Relaxed structures: R3m InSe(0001) on I41/a BaWO4(101)

8 cells of InSe(0001) on 3 of BaWO4(101), with [14-50] along [1-3-1]; the film is strained by +4.6% and −1.3% in the plane and −1.0% along its normal. The learned potential PET-MAD placed the film on the substrate, for up to three pairs of terminations. DFT then relaxed up to 6 Å on each side of the interface, with the rest of the substrate held and the rest of the film rigid, and the same atoms of each slab alone.

The strained slab of R3m InSe(0001) alone (48 In and 48 Se atoms), relaxed in r2SCAN+rVV10:
96
Lattice="8.4136 6.8779 0 -8.4136 6.8779 0 0 0 35.84" pbc="T T F"
Se 0.058 1.618 6.942
Se -2.046 5.056 6.941
Se 2.161 5.055 6.943
Se -4.148 8.495 6.941
Se 0.06 8.495 6.942
Se 4.264 8.496 6.942
Se -2.045 11.933 6.942
Se 2.163 11.935 6.941
In -4.149 3.958 8.175
In 0.057 3.959 8.175
In 4.264 3.958 8.175
In -6.252 7.399 8.174
In -2.044 7.398 8.174
In 2.162 7.397 8.175
In 6.368 7.398 8.175
In 0.059 10.837 8.175
In -4.154 3.954 10.971
In 0.053 3.954 10.971
In 4.259 3.954 10.971
In -6.257 7.393 10.971
In -2.051 7.393 10.971
In 2.156 7.392 10.971
In 6.363 7.393 10.971
In 0.053 10.832 10.971
Se 0.053 1.613 12.2
Se -2.051 5.051 12.2
Se 2.156 5.051 12.2
Se -4.154 8.49 12.2
Se 0.053 8.49 12.2
Se 4.26 8.49 12.2
Se -2.051 11.929 12.2
Se 2.156 11.929 12.2
Se -2.054 2.74 15.29
Se 2.152 2.74 15.29
Se -4.158 6.179 15.29
Se 0.049 6.179 15.29
Se 4.256 6.179 15.29
Se -2.054 9.618 15.29
Se 2.152 9.618 15.29
Se 0.049 13.057 15.29
In 0.049 1.643 16.522
In -2.054 5.082 16.522
In 2.152 5.082 16.522
In -4.158 8.521 16.522
In 0.049 8.521 16.522
In 4.256 8.521 16.522
In -2.054 11.96 16.522
In 2.152 11.96 16.522
In 0.053 1.66 19.313
In -2.05 5.099 19.313
In 2.157 5.099 19.313
In -4.154 8.538 19.313
In 0.053 8.538 19.313
In 4.26 8.538 19.313
In -2.05 11.977 19.313
In 2.157 11.977 19.313
Se -2.051 2.759 20.545
Se 2.156 2.759 20.545
Se -4.154 6.198 20.545
Se 0.053 6.198 20.545
Se 4.26 6.198 20.545
Se -2.051 9.637 20.545
Se 2.156 9.637 20.545
Se 0.053 13.076 20.545
Se -4.158 3.886 23.636
Se 0.049 3.886 23.636
Se 4.256 3.886 23.636
Se -6.261 7.325 23.636
Se -2.054 7.325 23.636
Se 2.152 7.325 23.636
Se 6.359 7.326 23.636
Se 0.049 10.764 23.636
In -2.054 2.789 24.868
In 2.152 2.789 24.868
In -4.158 6.228 24.868
In 0.049 6.228 24.868
In 4.256 6.228 24.868
In -2.054 9.667 24.868
In 2.152 9.667 24.868
In 0.049 13.106 24.868
In -2.045 2.789 27.666
In 2.162 2.789 27.666
In -4.148 6.228 27.666
In 0.058 6.228 27.666
In 4.265 6.228 27.666
In -2.045 9.667 27.666
In 2.162 9.667 27.666
In 0.058 13.106 27.666
Se -4.149 3.887 28.899
Se 0.058 3.887 28.899
Se 4.265 3.887 28.899
Se -6.252 7.326 28.899
Se -2.046 7.326 28.899
Se 2.161 7.326 28.899
Se 6.368 7.326 28.899
Se 0.058 10.765 28.899
